Relaxed crystal structures

Li60AuNb11O60 (P2/m), relaxed in r2SCAN:
{"group": "P2/m", "cell": {"a": 9.679, "b": 12.002, "c": 11.593, "beta": 108.72}, "sites": [["Au", "1a", 0, 0, 0], ["Nb", "1c", 0, 0, 0.5], ["Nb", "2i", 0, 0.3325, 0], ["Nb", "2k", 0, 0.3334, 0.5], ["Nb", "1e", 0.5, 0.5, 0], ["Nb", "1h", 0.5, 0.5, 0.5], ["Nb", "2j", 0.5, 0.1663, 0], ["Nb", "2l", 0.5, 0.1669, 0.5], ["O", "1d", 0.5, 0, 0], ["O", "1g", 0.5, 0, 0.5], ["O", "2j", 0.5, 0.3332, 0], ["O", "2l", 0.5, 0.3333, 0.5], ["O", "1b", 0, 0.5, 0], ["O", "1f", 0, 0.5, 0.5], ["O", "2i", 0, 0.1647, 0], ["O", "2k", 0, 0.1668, 0.5], ["Li", "2m", 0.0034, 0, 0.2499], ["Li", "2m", 0.2902, 0, 0.3314], ["Li", "2m", 0.2892, 0, 0.8263], ["Li", "2m", 0.3057, 0, 0.0694], ["Li", "2m", 0.3092, 0, 0.5698], ["O", "2m", 0.1457, 0, 0.9102], ["O", "2m", 0.147, 0, 0.4142], ["O", "2m", 0.1582, 0, 0.1627], ["O", "2m", 0.1573, 0, 0.6588], ["Li", "4o", -0.0002, 0.3335, 0.25], ["Li", "4o", 0.2879, 0.3331, 0.3276], ["Li", "4o", 0.2882, 0.3331, 0.8281], ["Li", "4o", 0.3095, 0.3329, 0.0693], ["Li", "4o", 0.3093, 0.3332, 0.5694], ["O", "4o", 0.146, 0.3334, 0.9134], ["O", "4o", 0.1462, 0.3334, 0.4132], ["O", "4o", 0.1571, 0.3335, 0.1587], ["O", "4o", 0.1573, 0.3334, 0.659], ["Li", "2n", 0.4999, 0.5, 0.25], ["Li", "2n", 0.7877, 0.5, 0.3279], ["Li", "2n", 0.7877, 0.5, 0.8281], ["Li", "2n", 0.8093, 0.5, 0.0694], ["Li", "2n", 0.8093, 0.5, 0.5695], ["O", "2n", 0.6462, 0.5, 0.9132], ["O", "2n", 0.6461, 0.5, 0.4133], ["O", "2n", 0.6573, 0.5, 0.1589], ["O", "2n", 0.6572, 0.5, 0.6589], ["Li", "4o", 0.4998, 0.1662, 0.2499], ["Li", "4o", 0.7883, 0.1668, 0.3279], ["Li", "4o", 0.7891, 0.1658, 0.828], ["Li", "4o", 0.8103, 0.1655, 0.07], ["Li", "4o", 0.8096, 0.1668, 0.5693], ["O", "4o", 0.6464, 0.1666, 0.9133], ["O", "4o", 0.6461, 0.1668, 0.4132], ["O", "4o", 0.6572, 0.1662, 0.1591], ["O", "4o", 0.6573, 0.1663, 0.6589]]}

Li60AgNb11O60 (P2/m), relaxed in r2SCAN:
{"group": "P2/m", "cell": {"a": 9.673, "b": 12.006, "c": 11.587, "beta": 108.73}, "sites": [["Ag", "1a", 0, 0, 0], ["Nb", "1c", 0, 0, 0.5], ["Nb", "2i", 0, 0.3321, 0], ["Nb", "2k", 0, 0.3334, 0.5], ["Nb", "1e", 0.5, 0.5, 0], ["Nb", "1h", 0.5, 0.5, 0.5], ["Nb", "2j", 0.5, 0.1663, 0], ["Nb", "2l", 0.5, 0.1671, 0.5], ["O", "1d", 0.5, 0, 0], ["O", "1g", 0.5, 0, 0.5], ["O", "2j", 0.5, 0.3332, 0], ["O", "2l", 0.5, 0.3332, 0.5], ["O", "1b", 0, 0.5, 0], ["O", "1f", 0, 0.5, 0.5], ["O", "2i", 0, 0.1649, 0], ["O", "2k", 0, 0.1668, 0.5], ["Li", "2m", 0.0038, 0, 0.2489], ["Li", "2m", 0.2924, 0, 0.3331], ["Li", "2m", 0.2901, 0, 0.8261], ["Li", "2m", 0.3053, 0, 0.0692], ["Li", "2m", 0.3094, 0, 0.5699], ["O", "2m", 0.1454, 0, 0.9105], ["O", "2m", 0.1471, 0, 0.4142], ["O", "2m", 0.1583, 0, 0.1625], ["O", "2m", 0.1574, 0, 0.6589], ["Li", "4o", -0.0001, 0.3335, 0.2499], ["Li", "4o", 0.2879, 0.333, 0.3273], ["Li", "4o", 0.2882, 0.3329, 0.8285], ["Li", "4o", 0.3095, 0.3326, 0.0694], ["Li", "4o", 0.3092, 0.3332, 0.5695], ["O", "4o", 0.146, 0.3334, 0.9134], ["O", "4o", 0.1463, 0.3333, 0.4132], ["O", "4o", 0.1572, 0.3335, 0.1588], ["O", "4o", 0.1574, 0.3333, 0.659], ["Li", "2n", 0.4999, 0.5, 0.2499], ["Li", "2n", 0.7877, 0.5, 0.3277], ["Li", "2n", 0.788, 0.5, 0.8283], ["Li", "2n", 0.8094, 0.5, 0.0693], ["Li", "2n", 0.8094, 0.5, 0.5695], ["O", "2n", 0.6462, 0.5, 0.9132], ["O", "2n", 0.6461, 0.5, 0.4133], ["O", "2n", 0.6574, 0.5, 0.1589], ["O", "2n", 0.6572, 0.5, 0.6589], ["Li", "4o", 0.4995, 0.1662, 0.2498], ["Li", "4o", 0.7884, 0.1668, 0.3278], ["Li", "4o", 0.7902, 0.1648, 0.8288], ["Li", "4o", 0.8117, 0.1645, 0.0696], ["Li", "4o", 0.8098, 0.1668, 0.5695], ["O", "4o", 0.6462, 0.1666, 0.9132], ["O", "4o", 0.6461, 0.1668, 0.4131], ["O", "4o", 0.6575, 0.1658, 0.1591], ["O", "4o", 0.6575, 0.166, 0.659]]}

Li59RhNb12O60 (P2/m), relaxed in r2SCAN:
{"group": "P2/m", "cell": {"a": 9.675, "b": 12.03, "c": 11.563, "beta": 108.49}, "sites": [["Rh", "1a", 0, 0, 0], ["Li", "1c", 0, 0, 0.5], ["Li", "2i", 0, 0.3278, 0], ["Li", "2k", 0, 0.3319, 0.5], ["Li", "1e", 0.5, 0.5, 0], ["Li", "1h", 0.5, 0.5, 0.5], ["Li", "2j", 0.5, 0.1687, 0], ["Li", "2l", 0.5, 0.1665, 0.5], ["Nb", "2m", 0.0019, 0, 0.2494], ["O", "2m", 0.4995, 0, 0.2469], ["Li", "2m", 0.3001, 0, 0.0821], ["Li", "2m", 0.2859, 0, 0.5778], ["Li", "2m", 0.3148, 0, 0.3218], ["Li", "2m", 0.3111, 0, 0.82], ["O", "2m", 0.1589, 0, 0.169], ["O", "2m", 0.1446, 0, 0.6647], ["O", "2m", 0.1552, 0, 0.4086], ["O", "2m", 0.1616, 0, 0.913], ["Nb", "4o", 0.0012, 0.3336, 0.2498], ["O", "4o", 0.503, 0.3334, 0.252], ["Li", "4o", 0.2883, 0.3335, 0.077], ["Li", "4o", 0.288, 0.3327, 0.5783], ["Li", "4o", 0.31, 0.3328, 0.3194], ["Li", "4o", 0.3075, 0.333, 0.8196], ["O", "4o", 0.1476, 0.3339, 0.1635], ["O", "4o", 0.1453, 0.3324, 0.6632], ["O", "4o", 0.1576, 0.3319, 0.4089], ["O", "4o", 0.1559, 0.3342, 0.9087], ["Nb", "2n", 0.5018, 0.5, 0.2507], ["O", "2n", 0.0018, 0.5, 0.2522], ["Li", "2n", 0.7886, 0.5, 0.0771], ["Li", "2n", 0.7883, 0.5, 0.5784], ["Li", "2n", 0.8105, 0.5, 0.32], ["Li", "2n", 0.808, 0.5, 0.8202], ["O", "2n", 0.6476, 0.5, 0.1635], ["O", "2n", 0.6454, 0.5, 0.6631], ["O", "2n", 0.6586, 0.5, 0.4096], ["O", "2n", 0.6551, 0.5, 0.9086], ["Nb", "4o", 0.5015, 0.1672, 0.25], ["O", "4o", 0.0003, 0.1658, 0.2476], ["Li", "4o", 0.7922, 0.1669, 0.0758], ["Li", "4o", 0.7879, 0.1668, 0.5787], ["Li", "4o", 0.8104, 0.1665, 0.3181], ["Li", "4o", 0.811, 0.1667, 0.824], ["O", "4o", 0.6483, 0.1666, 0.1632], ["O", "4o", 0.645, 0.1663, 0.6631], ["O", "4o", 0.6584, 0.1649, 0.4091], ["O", "4o", 0.6542, 0.1686, 0.9091]]}

Li15CuNb2O15 (C2/m), relaxed in r2SCAN:
{"group": "C2/m", "cell": {"a": 9.594, "b": 11.73, "c": 5.752, "beta": 108.62}, "sites": [["Cu", "2a", 0, 0, 0], ["Nb", "4g", 0, 0.3298, 0], ["O", "2b", 0, 0.5, 0], ["O", "4g", 0, 0.1598, 0], ["Li", "2c", 0, 0, 0.5], ["Li", "4h", 0, 0.3338, 0.5], ["Li", "4i", 0.2919, 0, 0.664], ["Li", "4i", 0.3011, 0, 0.1418], ["O", "4i", 0.1408, 0, 0.8305], ["O", "4i", 0.1501, 0, 0.3143], ["Li", "8j", 0.2934, 0.3347, 0.6595], ["Li", "8j", 0.3148, 0.3361, 0.1365], ["O", "8j", 0.1462, 0.3324, 0.8243], ["O", "8j", 0.1588, 0.3356, 0.3194]]}

Li15IrNb2O15 (C2/m), relaxed in r2SCAN:
{"group": "C2/m", "cell": {"a": 9.684, "b": 11.921, "c": 5.792, "beta": 109.29}, "sites": [["Ir", "2a", 0, 0, 0], ["Nb", "4g", 0, 0.3314, 0], ["O", "2b", 0, 0.5, 0], ["O", "4g", 0, 0.1658, 0], ["Li", "2c", 0, 0, 0.5], ["Li", "4h", 0, 0.3354, 0.5], ["Li", "4i", 0.2892, 0, 0.6592], ["Li", "4i", 0.3082, 0, 0.1311], ["O", "4i", 0.1445, 0, 0.8193], ["O", "4i", 0.1539, 0, 0.3099], ["Li", "8j", 0.2879, 0.3314, 0.6585], ["Li", "8j", 0.3117, 0.3346, 0.1403], ["O", "8j", 0.1465, 0.3345, 0.827], ["O", "8j", 0.1584, 0.3343, 0.3203]]}

Li59AuNb12O60 (P2/m), relaxed in r2SCAN:
{"group": "P2/m", "cell": {"a": 9.75, "b": 12.022, "c": 11.682, "beta": 109.69}, "sites": [["Au", "1a", 0, 0, 0], ["Li", "1c", 0, 0, 0.5], ["Li", "2i", 0, 0.3308, 0], ["Li", "2k", 0, 0.3318, 0.5], ["Li", "1e", 0.5, 0.5, 0], ["Li", "1h", 0.5, 0.5, 0.5], ["Li", "2j", 0.5, 0.1689, 0], ["Li", "2l", 0.5, 0.1655, 0.5], ["Nb", "2m", -0.0184, 0, 0.2498], ["O", "2m", 0.4972, 0, 0.2442], ["Li", "2m", 0.2942, 0, 0.0754], ["Li", "2m", 0.2861, 0, 0.5723], ["Li", "2m", 0.3033, 0, 0.3215], ["Li", "2m", 0.3266, 0, 0.8106], ["O", "2m", 0.1472, 0, 0.17], ["O", "2m", 0.148, 0, 0.6558], ["O", "2m", 0.1488, 0, 0.4061], ["O", "2m", 0.1953, 0, 0.893], ["Nb", "4o", -0.0028, 0.3335, 0.2496], ["O", "4o", 0.4935, 0.3338, 0.254], ["Li", "4o", 0.2844, 0.3331, 0.0789], ["Li", "4o", 0.2885, 0.333, 0.5771], ["Li", "4o", 0.3074, 0.3327, 0.3195], ["Li", "4o", 0.3114, 0.3355, 0.8192], ["O", "4o", 0.1417, 0.333, 0.1636], ["O", "4o", 0.1465, 0.3335, 0.6628], ["O", "4o", 0.1565, 0.33, 0.4083], ["O", "4o", 0.1613, 0.3362, 0.9081], ["Nb", "2n", 0.4963, 0.5, 0.2514], ["O", "2n", 0.0013, 0.5, 0.2536], ["Li", "2n", 0.7838, 0.5, 0.0781], ["Li", "2n", 0.7896, 0.5, 0.5791], ["Li", "2n", 0.8067, 0.5, 0.3207], ["Li", "2n", 0.8126, 0.5, 0.819], ["O", "2n", 0.6413, 0.5, 0.1642], ["O", "2n", 0.6479, 0.5, 0.6625], ["O", "2n", 0.6578, 0.5, 0.4094], ["O", "2n", 0.6604, 0.5, 0.9077], ["Nb", "4o", 0.4949, 0.1676, 0.2498], ["O", "4o", -0.0094, 0.1656, 0.2443], ["Li", "4o", 0.7836, 0.1664, 0.0822], ["Li", "4o", 0.7886, 0.1649, 0.5784], ["Li", "4o", 0.8032, 0.1699, 0.3205], ["Li", "4o", 0.815, 0.166, 0.8211], ["O", "4o", 0.6392, 0.1737, 0.1652], ["O", "4o", 0.6486, 0.1645, 0.6634], ["O", "4o", 0.6549, 0.1647, 0.4092], ["O", "4o", 0.6627, 0.1677, 0.9091]]}

Li60AgNb11O60 (Pm), relaxed in r2SCAN:
{"group": "Pm", "cell": {"a": 9.611, "b": 12.058, "c": 11.697, "beta": 109.25}, "sites": [["Ag", "1a", -0.0004, 0, 0.2449], ["Li", "1a", -0.0043, 0, 0.013], ["Nb", "1a", 0.0033, 0, 0.5013], ["Li", "1a", 0.0104, 0, 0.7255], ["O", "1a", 0.5001, 0, 0.0041], ["O", "1a", 0.4969, 0, 0.491], ["Li", "1a", 0.3064, 0, 0.3345], ["Li", "1a", 0.2854, 0, 0.8244], ["Li", "1a", 0.72, 0, 0.6651], ["Li", "1a", 0.6898, 0, 0.1649], ["Li", "1a", 0.2864, 0, 0.0744], ["Li", "1a", 0.3224, 0, 0.5697], ["Li", "1a", 0.6754, 0, 0.9469], ["Li", "1a", 0.6786, 0, 0.4265], ["O", "1a", 0.0956, 0, 0.8884], ["O", "1a", 0.1547, 0, 0.4119], ["O", "1a", 0.8411, 0, 0.0901], ["O", "1a", 0.8529, 0, 0.5747], ["O", "1a", 0.1594, 0, 0.1742], ["O", "1a", 0.162, 0, 0.652], ["O", "1a", 0.9243, 0, 0.8384], ["O", "1a", 0.8445, 0, 0.3309], ["Nb", "2c", -0.0052, 0.3292, 0.0021], ["Nb", "2c", 0.0027, 0.3343, 0.5009], ["Li", "2c", -0.0024, 0.3358, 0.2484], ["Li", "2c", -0.007, 0.333, 0.7547], ["O", "2c", 0.4898, 0.3318, -0.0057], ["O", "2c", 0.5099, 0.3325, 0.5084], ["Li", "2c", 0.2852, 0.3354, 0.3248], ["Li", "2c", 0.2835, 0.3324, 0.8311], ["Li", "2c", 0.7129, 0.3325, 0.6737], ["Li", "2c", 0.708, 0.3338, 0.1706], ["Li", "2c", 0.3022, 0.3332, 0.0669], ["Li", "2c", 0.3147, 0.3336, 0.5708], ["Li", "2c", 0.6861, 0.3324, 0.9304], ["Li", "2c", 0.6922, 0.3341, 0.4319], ["O", "2c", 0.1407, 0.3331, 0.9124], ["O", "2c", 0.1478, 0.3347, 0.4144], ["O", "2c", 0.847, 0.3356, 0.0878], ["O", "2c", 0.8568, 0.3304, 0.5873], ["O", "2c", 0.1574, 0.3368, 0.161], ["O", "2c", 0.1626, 0.3303, 0.6571], ["O", "2c", 0.8347, 0.3319, 0.8404], ["O", "2c", 0.8421, 0.3346, 0.3429], ["Nb", "1b", 0.4928, 0.5, -0.0023], ["Nb", "1b", 0.5055, 0.5, 0.5035], ["Li", "1b", 0.4961, 0.5, 0.249], ["Li", "1b", 0.5005, 0.5, 0.7517], ["O", "1b", -0.0071, 0.5, -0.0021], ["O", "1b", 0.003, 0.5, 0.5054], ["Li", "1b", 0.784, 0.5, 0.3248], ["Li", "1b", 0.793, 0.5, 0.835], ["Li", "1b", 0.2125, 0.5, 0.6719], ["Li", "1b", 0.2047, 0.5, 0.1685], ["Li", "1b", 0.8091, 0.5, 0.0667], ["Li", "1b", 0.8147, 0.5, 0.5711], ["Li", "1b", 0.1765, 0.5, 0.9322], ["Li", "1b", 0.1945, 0.5, 0.4312], ["O", "1b", 0.6404, 0.5, 0.9133], ["O", "1b", 0.6486, 0.5, 0.4151], ["O", "1b", 0.3491, 0.5, 0.0851], ["O", "1b", 0.3572, 0.5, 0.5878], ["O", "1b", 0.6504, 0.5, 0.1577], ["O", "1b", 0.6643, 0.5, 0.6599], ["O", "1b", 0.3355, 0.5, 0.8398], ["O", "1b", 0.346, 0.5, 0.3449], ["Nb", "2c", 0.4909, 0.1666, -0.0014], ["Nb", "2c", 0.5035, 0.168, 0.5], ["Li", "2c", 0.4924, 0.1697, 0.2467], ["Li", "2c", 0.5124, 0.1613, 0.75], ["O", "2c", -0.0047, 0.1727, 0.0062], ["O", "2c", 0.0025, 0.1643, 0.495], ["Li", "2c", 0.7841, 0.171, 0.3233], ["Li", "2c", 0.8106, 0.1659, 0.8424], ["Li", "2c", 0.2182, 0.1699, 0.6723], ["Li", "2c", 0.1947, 0.1669, 0.1661], ["Li", "2c", 0.816, 0.1643, 0.0662], ["Li", "2c", 0.8118, 0.1679, 0.5679], ["Li", "2c", 0.1616, 0.1642, 0.9326], ["Li", "2c", 0.1936, 0.1708, 0.43], ["O", "2c", 0.6438, 0.1597, 0.9143], ["O", "2c", 0.6485, 0.1658, 0.4131], ["O", "2c", 0.3418, 0.1604, 0.0825], ["O", "2c", 0.3587, 0.1647, 0.5876], ["O", "2c", 0.6462, 0.17, 0.1595], ["O", "2c", 0.6651, 0.1564, 0.6601], ["O", "2c", 0.3341, 0.16, 0.8405], ["O", "2c", 0.3444, 0.1717, 0.3432]]}
